Relaxed structures from a DFT study of Nb at the coincidence interface of Mo(110) with Ta-terminated WC-type TaN(0001)

They can include metastable forms and reference structures, such as a clean host or a free molecule. Learned potentials proposed many of the starting structures, and made any amorphous part.

A periodic cell (Mo89N42NbTa56), relaxed in r2SCAN with the first 43 atoms held:
188
Lattice="0 7.7175 0 -13.6428 0 0 -0.8689 -1.413 24.5561" pbc="T T T"
Mo -1.758 2.197 0.004
N -2.921 0.584 20.647
N -0.978 2.755 20.648
N -3.889 3.339 20.65
N -1.952 5.534 20.647
N -7.773 -1.166 20.66
N -10.701 -0.664 20.681
N -13.643 -0.034 20.654
N -5.828 1.098 20.654
N -8.746 1.564 20.668
N -11.68 2.104 20.679
N -6.8 3.826 20.656
N -9.723 4.302 20.677
N -12.662 4.89 20.669
N -4.857 6.083 20.653
Ta -3.247 -0.994 22.13
Ta -6.16 -0.54 22.134
Ta -9.056 -0.163 22.14
Ta -11.999 0.39 22.127
Ta -1.297 1.133 22.113
Ta -4.219 1.757 22.135
Ta -7.124 2.152 22.134
Ta -10.029 2.562 22.143
Ta -12.984 3.204 22.12
Ta -2.275 3.939 22.121
Ta -5.192 4.478 22.135
Ta -8.088 4.849 22.136
Ta -11.01 5.319 22.138
Ta -13.963 6.031 22.116
Mo -5.319 0.777 24.472
Mo -13.533 0.854 24.507
Mo -8.064 0.914 24.455
Mo -10.793 0.975 24.521
Mo -3.522 3.332 24.538
Mo -14.448 3.413 24.513
Mo -6.231 3.389 24.458
Mo -11.696 3.512 24.545
Mo -8.98 3.528 24.464
Mo -4.416 5.9 24.501
Mo -12.614 6.034 24.532
Mo -7.147 6.01 24.453
Mo -1.721 5.962 24.546
Mo -9.89 6.125 24.488
Mo -8.102 1.012 2.146
Mo -5.387 0.983 2.136
Mo -6.292 3.566 2.131
Mo -4.482 6.12 2.149
Mo -7.196 6.15 2.135
Mo -13.563 0.986 2.214
Mo -10.835 1.016 2.182
Mo -2.661 0.966 2.176
Mo -3.574 3.542 2.165
Mo -0.829 3.546 2.2
Mo -11.748 3.582 2.201
Mo -9.007 3.589 2.157
Mo -12.657 6.143 2.215
Mo -1.742 6.113 2.188
Mo -9.919 6.162 2.169
Mo -12.653 2.283 4.405
Mo -9.919 2.288 4.404
Mo -7.204 2.285 4.384
Mo -4.486 2.274 4.381
Mo -1.756 2.279 4.4
Mo -2.666 4.845 4.394
Mo -13.568 4.856 4.41
Mo -10.823 4.856 4.403
Mo -8.107 4.859 4.386
Mo -5.393 4.851 4.381
Mo -11.736 7.428 4.403
Mo -9.01 7.434 4.393
Mo -6.3 7.427 4.381
Mo -3.576 7.416 4.386
Mo -0.844 7.427 4.404
Mo -13.568 0.999 6.617
Mo -10.824 1.015 6.626
Mo -8.107 1.001 6.645
Mo -5.392 0.986 6.633
Mo -2.673 0.996 6.613
Mo -11.739 3.575 6.631
Mo -9.011 3.576 6.645
Mo -6.298 3.564 6.639
Mo -3.579 3.562 6.618
Mo -0.843 3.565 6.617
Mo -12.655 6.134 6.611
Mo -9.917 6.147 6.641
Mo -7.202 6.138 6.64
Mo -4.486 6.133 6.624
Mo -1.757 6.137 6.617
Mo -3.564 -0.316 8.841
Mo -0.86 -0.289 8.808
Mo -12.672 2.326 8.843
Mo -1.749 2.271 8.816
Mo -2.658 4.829 8.829
Mo -13.579 4.861 8.825
Nb -11.748 -0.257 8.862
Mo -8.994 -0.275 8.895
Mo -6.3 -0.305 8.879
Mo -9.917 2.315 8.889
Mo -7.199 2.281 8.893
Mo -4.484 2.254 8.85
Mo -5.39 4.835 8.862
Mo -10.82 4.867 8.875
Mo -8.102 4.861 8.899
Mo -2.678 0.94 11.035
Mo -3.578 3.478 11.03
Mo -5.367 0.89 11.095
Mo -13.572 1.011 11.072
Mo -8.098 1.013 11.135
Mo -10.841 1.13 11.106
Mo -6.27 3.492 11.121
Mo -9.011 3.634 11.134
Mo -0.851 3.557 11.086
Mo -11.746 3.68 11.063
Mo -4.472 6.032 11.059
Mo -7.18 6.105 11.134
Mo -1.763 6.117 11.069
Mo -12.663 6.204 11.061
Mo -9.928 6.243 11.124
Ta -6.164 -0.501 13.461
Ta -9.056 -0.13 13.46
Ta -11.988 0.361 13.461
Ta -1.297 1.09 13.477
Ta -4.222 1.766 13.461
Ta -7.13 2.194 13.461
Ta -10.026 2.58 13.452
Ta -12.976 3.158 13.468
Ta -2.274 3.905 13.477
Ta -5.194 4.505 13.458
Ta -8.093 4.888 13.461
Ta -10.999 5.315 13.453
Ta -13.961 5.976 13.474
Ta -3.251 6.708 13.468
N -10.696 -0.664 14.916
N -13.636 -0.06 14.927
N -2.924 0.577 14.945
N -5.828 1.111 14.942
N -8.744 1.578 14.934
N -11.675 2.092 14.912
N -0.974 2.734 14.94
N -3.892 3.34 14.946
N -6.799 3.841 14.941
N -9.719 4.312 14.926
N -12.654 4.866 14.916
N -1.952 5.52 14.944
N -4.86 6.09 14.944
N -7.771 6.568 14.94
Ta -12.007 0.476 16.349
Ta -11.032 5.432 16.349
Ta -6.161 -0.567 16.356
Ta -9.082 -0.066 16.354
Ta -1.29 1.077 16.355
Ta -4.215 1.655 16.356
Ta -7.134 2.173 16.355
Ta -10.057 2.679 16.351
Ta -12.981 3.245 16.351
Ta -2.266 3.849 16.357
Ta -5.188 4.406 16.356
Ta -8.108 4.911 16.355
Ta -13.957 6.02 16.353
Ta -3.241 6.614 16.357
N -10.706 -0.625 17.797
N -13.631 -0.042 17.794
N -2.914 0.547 17.796
N -5.834 1.084 17.799
N -8.757 1.592 17.799
N -11.681 2.137 17.795
N -0.963 2.73 17.795
N -3.888 3.305 17.797
N -6.808 3.826 17.799
N -9.732 4.339 17.798
N -12.656 4.904 17.795
N -1.939 5.5 17.796
N -4.861 6.057 17.798
N -7.782 6.567 17.799
Ta -3.241 -1.101 19.238
Ta -6.161 -0.572 19.241
Ta -9.084 -0.071 19.244
Ta -12.007 0.482 19.241
Ta -1.291 1.084 19.235
Ta -4.215 1.654 19.239
Ta -7.135 2.166 19.241
Ta -10.059 2.677 19.245
Ta -12.982 3.254 19.239
Ta -2.266 3.854 19.236
Ta -5.188 4.403 19.24
Ta -8.109 4.905 19.243
Ta -11.033 5.434 19.244
Ta -13.958 6.028 19.237

A slab (Mo89N42NbTa56), relaxed in r2SCAN with the first 43 atoms held:
188
Lattice="0 7.7175 0 -13.6428 0 0 0 0 35.09" pbc="T T F"
N -2.921 0.584 13.675
N -5.828 1.098 13.682
N -8.746 1.564 13.696
N -11.68 2.104 13.707
N -0.978 2.755 13.675
N -3.889 3.339 13.678
N -6.8 3.826 13.684
N -9.723 4.302 13.704
N -12.662 4.89 13.697
N -1.952 5.534 13.675
N -4.857 6.083 13.681
N -7.773 6.551 13.688
N -10.701 7.053 13.709
N 0 7.683 13.682
Ta -1.297 1.133 15.141
Ta -12.984 3.204 15.148
Ta -2.275 3.939 15.149
Ta -0.32 6.031 15.143
Ta -11.999 0.39 15.154
Ta -4.219 1.757 15.163
Ta -7.124 2.152 15.162
Ta -10.029 2.562 15.171
Ta -5.192 4.478 15.163
Ta -8.088 4.849 15.164
Ta -11.01 5.319 15.166
Ta -3.247 6.723 15.158
Ta -6.16 7.177 15.162
Ta -9.056 7.554 15.168
Mo -5.319 0.777 17.499
Mo -13.533 0.854 17.535
Mo -8.064 0.914 17.482
Mo -10.793 0.975 17.549
Mo -6.231 3.389 17.485
Mo -0.805 3.413 17.541
Mo -8.98 3.528 17.492
Mo -4.416 5.9 17.528
Mo -7.147 6.01 17.481
Mo -9.89 6.125 17.516
Mo -2.626 0.784 17.587
Mo -3.522 3.332 17.566
Mo -11.696 3.512 17.573
Mo -12.614 6.034 17.56
Mo -1.721 5.962 17.573
Ta -12.003 0.514 6.506
Ta -1.284 1.071 6.501
Ta -4.21 1.624 6.501
Ta -7.134 2.17 6.505
Ta -10.056 2.718 6.508
Ta -12.978 3.272 6.505
Ta -2.259 3.829 6.5
Ta -5.185 4.379 6.502
Ta -8.108 4.925 6.506
Ta -11.029 5.474 6.507
Ta -0.309 6.03 6.503
Ta -3.235 6.586 6.5
Ta -6.16 7.134 6.503
Ta -9.082 7.68 6.507
N -2.911 0.523 7.968
N -5.835 1.071 7.971
N -8.758 1.614 7.976
N -11.68 2.165 7.976
N -0.961 2.725 7.97
N -3.886 3.28 7.968
N -6.809 3.824 7.972
N -9.732 4.368 7.977
N -12.655 4.924 7.974
N -1.936 5.484 7.969
N -4.86 6.035 7.969
N -7.784 6.577 7.974
N -10.706 7.125 7.976
N -13.629 7.683 7.972
Ta -12.007 0.506 9.383
Ta -1.288 1.07 9.376
Ta -4.213 1.625 9.377
Ta -7.136 2.166 9.381
Ta -10.059 2.708 9.386
Ta -12.982 3.266 9.381
Ta -2.263 3.829 9.376
Ta -5.187 4.379 9.378
Ta -8.11 4.918 9.383
Ta -11.033 5.465 9.385
Ta -0.314 6.027 9.379
Ta -3.238 6.587 9.376
Ta -6.162 7.132 9.379
Ta -9.085 7.671 9.385
N -2.913 0.534 10.819
N -5.835 1.074 10.823
N -8.758 1.602 10.832
N -11.682 2.153 10.831
N -0.964 2.729 10.821
N -3.887 3.29 10.819
N -6.809 3.822 10.826
N -9.733 4.354 10.833
N -12.657 4.916 10.827
N -1.939 5.491 10.819
N -4.861 6.042 10.821
N -7.783 6.57 10.829
N -10.707 7.11 10.833
N -13.632 7.681 10.823
Ta -12.009 0.488 12.272
Ta -1.292 1.083 12.262
Ta -4.215 1.648 12.265
Ta -7.134 2.166 12.27
Ta -10.059 2.683 12.277
Ta -12.984 3.258 12.269
Ta -2.267 3.85 12.262
Ta -5.187 4.398 12.267
Ta -8.109 4.907 12.272
Ta -11.034 5.44 12.276
Ta -0.317 6.03 12.265
Ta -3.241 6.611 12.264
Ta -6.16 7.142 12.268
Ta -9.084 7.651 12.275
Mo -4.434 2.128 19.745
Mo -9.877 2.176 19.733
Mo -7.155 2.155 19.709
Mo -8.063 4.739 19.709
Mo -5.342 4.707 19.73
Mo -10.79 4.751 19.746
Mo -8.968 7.318 19.721
Mo -6.249 7.288 19.714
Mo -1.695 2.132 19.785
Mo -12.619 2.169 19.779
Mo -13.528 4.728 19.797
Mo -2.607 4.699 19.768
Mo -11.708 7.32 19.761
Mo -3.522 7.27 19.76
Mo -0.788 7.289 19.797
Mo -13.522 0.868 21.992
Mo -10.788 0.877 21.972
Mo -8.067 0.872 21.953
Mo -5.344 0.859 21.963
Mo -2.618 0.862 21.991
Mo -11.696 3.445 21.982
Mo -8.973 3.449 21.958
Mo -6.254 3.435 21.954
Mo -3.527 3.431 21.985
Mo -0.792 3.441 21.991
Mo -12.605 6.015 21.986
Mo -9.881 6.023 21.964
Mo -7.159 6.013 21.955
Mo -4.435 6.002 21.973
Mo -1.707 6.012 21.994
Mo -12.611 2.155 24.21
Mo -9.881 2.156 24.199
Mo -7.153 2.159 24.199
Mo -4.433 2.159 24.205
Mo -1.702 2.153 24.219
Mo -13.524 4.727 24.215
Mo -10.79 4.729 24.204
Mo -8.063 4.73 24.194
Mo -5.339 4.733 24.205
Mo -2.61 4.728 24.214
Mo -11.701 7.301 24.209
Mo -8.971 7.303 24.196
Mo -6.249 7.304 24.198
Mo -3.522 7.302 24.211
Mo -0.788 7.3 24.214
Mo -13.519 0.874 26.449
Mo -10.788 0.87 26.442
Mo -8.066 0.872 26.432
Mo -2.61 0.875 26.448
Mo -11.699 3.446 26.445
Mo -8.972 3.441 26.438
Mo -6.253 3.438 26.433
Mo -3.523 3.443 26.446
Mo -0.785 3.447 26.445
Mo -12.607 6.015 26.443
Mo -9.881 6.016 26.439
Mo -7.159 6.012 26.436
Mo -4.434 6.011 26.443
Mo -5.333 0.862 26.453
Mo -1.709 6.023 26.461
Mo -9.88 2.15 28.567
Mo -12.607 2.167 28.569
Mo -7.163 2.156 28.572
Mo -4.442 2.186 28.574
Mo -1.696 2.167 28.573
Mo -13.513 4.731 28.577
Mo -10.789 4.73 28.567
Mo -8.066 4.717 28.566
Mo -5.34 4.73 28.57
Mo -2.595 4.712 28.576
Mo -11.697 7.303 28.569
Mo -8.974 7.295 28.566
Mo -6.281 7.301 28.57
Mo -0.753 7.308 28.574
Nb -3.519 7.308 28.707

A slab (Mo90N42NbTa56), relaxed in r2SCAN with the first 43 atoms held:
189
Lattice="0 7.7175 0 -13.6428 0 0 0 0 35.09" pbc="T T F"
N -2.921 0.584 13.675
N -5.828 1.098 13.682
N -8.746 1.564 13.696
N -11.68 2.104 13.707
N -0.978 2.755 13.675
N -3.889 3.339 13.678
N -6.8 3.826 13.684
N -9.723 4.302 13.704
N -12.662 4.89 13.697
N -1.952 5.534 13.675
N -4.857 6.083 13.681
N -7.773 6.551 13.688
N -10.701 7.053 13.709
N 0 7.683 13.682
Ta -1.297 1.133 15.141
Ta -12.984 3.204 15.148
Ta -2.275 3.939 15.149
Ta -0.32 6.031 15.143
Ta -11.999 0.39 15.154
Ta -4.219 1.757 15.163
Ta -7.124 2.152 15.162
Ta -10.029 2.562 15.171
Ta -5.192 4.478 15.163
Ta -8.088 4.849 15.164
Ta -11.01 5.319 15.166
Ta -3.247 6.723 15.158
Ta -6.16 7.177 15.162
Ta -9.056 7.554 15.168
Mo -5.319 0.777 17.499
Mo -13.533 0.854 17.535
Mo -8.064 0.914 17.482
Mo -10.793 0.975 17.549
Mo -6.231 3.389 17.485
Mo -0.805 3.413 17.541
Mo -8.98 3.528 17.492
Mo -4.416 5.9 17.528
Mo -7.147 6.01 17.481
Mo -9.89 6.125 17.516
Mo -2.626 0.784 17.587
Mo -3.522 3.332 17.566
Mo -11.696 3.512 17.573
Mo -12.614 6.034 17.56
Mo -1.721 5.962 17.573
Nb -2.615 2.123 4.505
Ta -12.004 0.508 6.501
Ta -1.263 1.045 6.533
Ta -4.252 1.609 6.532
Ta -7.138 2.17 6.5
Ta -10.058 2.726 6.505
Ta -12.967 3.273 6.475
Ta -2.259 3.855 6.524
Ta -5.183 4.386 6.474
Ta -8.098 4.932 6.503
Ta -11.026 5.467 6.508
Ta -0.309 6.027 6.497
Ta -3.233 6.582 6.463
Ta -6.171 7.126 6.5
Ta -9.086 7.681 6.508
N -2.913 0.525 7.958
N -5.88 1.058 7.991
N -8.762 1.614 7.973
N -11.677 2.165 7.967
N -0.96 2.725 7.962
N -3.885 3.283 7.96
N -6.814 3.824 7.965
N -9.733 4.368 7.974
N -12.651 4.919 7.966
N -1.927 5.519 7.981
N -4.864 6.033 7.956
N -7.787 6.574 7.974
N -10.702 7.124 7.974
N -13.592 7.658 7.991
Ta -12.001 0.505 9.384
Ta -1.283 1.07 9.382
Ta -4.218 1.626 9.382
Ta -7.142 2.166 9.382
Ta -10.06 2.708 9.385
Ta -12.982 3.264 9.375
Ta -2.262 3.835 9.38
Ta -5.185 4.379 9.372
Ta -8.111 4.917 9.383
Ta -11.03 5.461 9.385
Ta -0.308 6.025 9.381
Ta -3.239 6.594 9.369
Ta -6.167 7.128 9.381
Ta -9.086 7.67 9.385
N -2.914 0.534 10.817
N -5.838 1.074 10.824
N -8.759 1.602 10.832
N -11.682 2.154 10.831
N -0.963 2.73 10.82
N -3.888 3.291 10.819
N -6.808 3.822 10.825
N -9.732 4.354 10.834
N -12.657 4.914 10.827
N -1.94 5.495 10.82
N -4.861 6.041 10.819
N -7.784 6.569 10.829
N -10.706 7.11 10.833
N -13.629 7.68 10.824
Ta -12.009 0.488 12.273
Ta -1.292 1.084 12.261
Ta -4.215 1.649 12.265
Ta -7.134 2.166 12.27
Ta -10.059 2.683 12.277
Ta -12.984 3.258 12.268
Ta -2.267 3.851 12.261
Ta -5.188 4.398 12.265
Ta -8.108 4.906 12.272
Ta -11.034 5.44 12.276
Ta -0.317 6.03 12.266
Ta -3.241 6.611 12.262
Ta -6.161 7.141 12.268
Ta -9.084 7.65 12.275
Mo -4.438 2.125 19.746
Mo -9.88 2.172 19.734
Mo -7.159 2.152 19.708
Mo -10.793 4.746 19.747
Mo -8.066 4.735 19.711
Mo -5.346 4.704 19.73
Mo -8.972 7.314 19.721
Mo -6.252 7.285 19.715
Mo -1.697 2.128 19.784
Mo -12.622 2.164 19.781
Mo -13.53 4.724 19.797
Mo -2.61 4.695 19.769
Mo -11.71 7.316 19.761
Mo -3.525 7.266 19.759
Mo -0.791 7.284 19.798
Mo -13.525 0.86 21.991
Mo -10.794 0.869 21.975
Mo -8.073 0.865 21.955
Mo -5.351 0.852 21.962
Mo -2.624 0.855 21.989
Mo -11.701 3.438 21.983
Mo -8.979 3.441 21.959
Mo -6.259 3.429 21.956
Mo -3.533 3.423 21.98
Mo -0.798 3.432 21.993
Mo -12.611 6.007 21.989
Mo -9.887 6.016 21.966
Mo -7.166 6.006 21.953
Mo -4.441 5.995 21.97
Mo -1.713 6.004 21.993
Mo -12.618 2.145 24.213
Mo -9.888 2.146 24.203
Mo -7.164 2.147 24.198
Mo -4.44 2.148 24.204
Mo -1.708 2.146 24.215
Mo -13.529 4.718 24.214
Mo -10.798 4.718 24.208
Mo -8.071 4.72 24.198
Mo -5.349 4.72 24.2
Mo -2.619 4.718 24.213
Mo -11.708 7.291 24.212
Mo -8.979 7.292 24.199
Mo -6.257 7.293 24.199
Mo -3.53 7.292 24.209
Mo -0.797 7.29 24.215
Mo -10.798 0.858 26.447
Mo -8.074 0.859 26.441
Mo -5.35 0.857 26.443
Mo -2.623 0.858 26.449
Mo -11.708 3.43 26.45
Mo -8.981 3.431 26.442
Mo -6.258 3.43 26.441
Mo -3.533 3.431 26.447
Mo -9.889 6.003 26.445
Mo -7.166 6.003 26.44
Mo -4.442 6.003 26.445
Mo -13.531 0.858 26.452
Mo -0.799 3.43 26.452
Mo -12.619 6.003 26.452
Mo -1.711 6.003 26.451
Mo -12.622 2.141 28.574
Mo -9.891 2.14 28.572
Mo -7.166 2.143 28.57
Mo -4.439 2.149 28.573
Mo -1.71 2.147 28.575
Mo -13.533 4.716 28.575
Mo -10.8 4.712 28.573
Mo -8.074 4.714 28.57
Mo -5.348 4.721 28.571
Mo -2.62 4.721 28.574
Mo -11.711 7.285 28.573
Mo -8.982 7.285 28.571
Mo -6.257 7.291 28.57
Mo -3.53 7.294 28.574
Mo -0.8 7.29 28.575

A slab (Mo90N42NbTa56), relaxed in r2SCAN with the first 43 atoms held:
189
Lattice="0 7.7175 0 -13.6428 0 0 0 0 35.09" pbc="T T F"
N -2.921 0.584 13.675
N -5.828 1.098 13.682
N -8.746 1.564 13.696
N -11.68 2.104 13.707
N -0.978 2.755 13.675
N -3.889 3.339 13.678
N -6.8 3.826 13.684
N -9.723 4.302 13.704
N -12.662 4.89 13.697
N -1.952 5.534 13.675
N -4.857 6.083 13.681
N -7.773 6.551 13.688
N -10.701 7.053 13.709
N 0 7.683 13.682
Ta -1.297 1.133 15.141
Ta -12.984 3.204 15.148
Ta -2.275 3.939 15.149
Ta -0.32 6.031 15.143
Ta -11.999 0.39 15.154
Ta -4.219 1.757 15.163
Ta -7.124 2.152 15.162
Ta -10.029 2.562 15.171
Ta -5.192 4.478 15.163
Ta -8.088 4.849 15.164
Ta -11.01 5.319 15.166
Ta -3.247 6.723 15.158
Ta -6.16 7.177 15.162
Ta -9.056 7.554 15.168
Mo -5.319 0.777 17.499
Mo -13.533 0.854 17.535
Mo -8.064 0.914 17.482
Mo -10.793 0.975 17.549
Mo -6.231 3.389 17.485
Mo -0.805 3.413 17.541
Mo -8.98 3.528 17.492
Mo -4.416 5.9 17.528
Mo -7.147 6.01 17.481
Mo -9.89 6.125 17.516
Mo -2.626 0.784 17.587
Mo -3.522 3.332 17.566
Mo -11.696 3.512 17.573
Mo -12.614 6.034 17.56
Mo -1.721 5.962 17.573
Nb -7.495 0.471 4.509
Ta -12.008 0.513 6.502
Ta -1.286 1.079 6.498
Ta -4.199 1.624 6.471
Ta -7.133 2.197 6.528
Ta -10.053 2.725 6.48
Ta -12.968 3.279 6.502
Ta -2.256 3.821 6.501
Ta -5.184 4.376 6.496
Ta -8.107 4.923 6.469
Ta -11.042 5.467 6.504
Ta -0.314 6.032 6.503
Ta -3.236 6.579 6.495
Ta -6.137 7.108 6.534
Ta -9.125 7.666 6.54
N -2.908 0.523 7.959
N -5.833 1.071 7.963
N -8.757 1.617 7.968
N -11.685 2.166 7.967
N -0.962 2.724 7.967
N -3.881 3.274 7.96
N -6.8 3.86 7.986
N -9.736 4.368 7.963
N -12.658 4.92 7.974
N -1.932 5.483 7.966
N -4.823 6.009 7.988
N -7.786 6.579 7.964
N -10.751 7.112 7.997
N -13.633 7.684 7.969
Ta -12.013 0.507 9.384
Ta -1.29 1.07 9.376
Ta -4.213 1.623 9.371
Ta -7.135 2.172 9.386
Ta -10.057 2.708 9.379
Ta -12.982 3.265 9.381
Ta -2.26 3.826 9.376
Ta -5.182 4.378 9.38
Ta -8.112 4.925 9.377
Ta -11.037 5.461 9.386
Ta -0.315 6.025 9.379
Ta -3.232 6.586 9.377
Ta -6.156 7.132 9.386
Ta -9.09 7.672 9.391
N -2.913 0.534 10.819
N -5.834 1.075 10.823
N -8.758 1.604 10.831
N -11.682 2.154 10.83
N -0.964 2.728 10.822
N -3.886 3.287 10.819
N -6.809 3.826 10.826
N -9.733 4.354 10.832
N -12.658 4.915 10.828
N -1.938 5.491 10.82
N -4.857 6.041 10.822
N -7.784 6.571 10.827
N -10.711 7.11 10.834
N -13.633 7.681 10.823
Ta -12.009 0.488 12.273
Ta -1.293 1.083 12.262
Ta -4.214 1.648 12.264
Ta -7.134 2.166 12.27
Ta -10.059 2.684 12.275
Ta -12.984 3.258 12.269
Ta -2.267 3.849 12.262
Ta -5.187 4.398 12.267
Ta -8.109 4.907 12.271
Ta -11.034 5.44 12.277
Ta -0.317 6.03 12.265
Ta -3.241 6.611 12.264
Ta -6.16 7.142 12.268
Ta -9.084 7.651 12.275
Mo -4.437 2.125 19.747
Mo -9.879 2.173 19.735
Mo -7.158 2.152 19.709
Mo -10.792 4.747 19.747
Mo -8.065 4.736 19.712
Mo -5.345 4.705 19.73
Mo -8.972 7.315 19.721
Mo -6.251 7.286 19.715
Mo -1.697 2.129 19.784
Mo -12.622 2.165 19.781
Mo -13.529 4.725 19.797
Mo -2.609 4.695 19.77
Mo -11.709 7.317 19.762
Mo -3.524 7.267 19.759
Mo -0.79 7.285 19.798
Mo -13.524 0.862 21.992
Mo -10.792 0.87 21.975
Mo -8.071 0.867 21.955
Mo -5.349 0.854 21.962
Mo -2.622 0.856 21.989
Mo -11.699 3.439 21.984
Mo -8.978 3.443 21.96
Mo -6.257 3.43 21.956
Mo -3.531 3.425 21.981
Mo -0.797 3.434 21.993
Mo -12.609 6.008 21.989
Mo -9.885 6.017 21.967
Mo -7.165 6.008 21.954
Mo -4.44 5.996 21.971
Mo -1.711 6.005 21.993
Mo -12.616 2.147 24.214
Mo -9.886 2.148 24.204
Mo -7.162 2.149 24.198
Mo -4.438 2.149 24.205
Mo -1.705 2.147 24.215
Mo -13.526 4.72 24.215
Mo -10.796 4.72 24.209
Mo -8.069 4.722 24.198
Mo -5.347 4.722 24.201
Mo -2.617 4.72 24.214
Mo -11.706 7.293 24.213
Mo -8.977 7.293 24.2
Mo -6.255 7.294 24.199
Mo -3.528 7.293 24.21
Mo -0.794 7.292 24.215
Mo -10.795 0.86 26.448
Mo -8.071 0.861 26.441
Mo -5.347 0.859 26.444
Mo -8.979 3.433 26.443
Mo -6.255 3.432 26.442
Mo -3.53 3.433 26.448
Mo -9.887 6.005 26.446
Mo -7.163 6.005 26.441
Mo -4.439 6.005 26.446
Mo -13.528 0.86 26.453
Mo -2.62 0.86 26.45
Mo -11.705 3.432 26.451
Mo -0.797 3.433 26.453
Mo -12.617 6.005 26.452
Mo -1.709 6.005 26.452
Mo -12.619 2.144 28.575
Mo -9.888 2.142 28.573
Mo -7.163 2.146 28.571
Mo -1.707 2.15 28.575
Mo -4.436 2.151 28.574
Mo -13.53 4.718 28.575
Mo -10.797 4.714 28.574
Mo -8.071 4.716 28.571
Mo -5.345 4.723 28.572
Mo -2.617 4.723 28.575
Mo -11.708 7.287 28.574
Mo -8.979 7.287 28.572
Mo -6.254 7.294 28.571
Mo -3.527 7.296 28.575
Mo -0.797 7.293 28.576
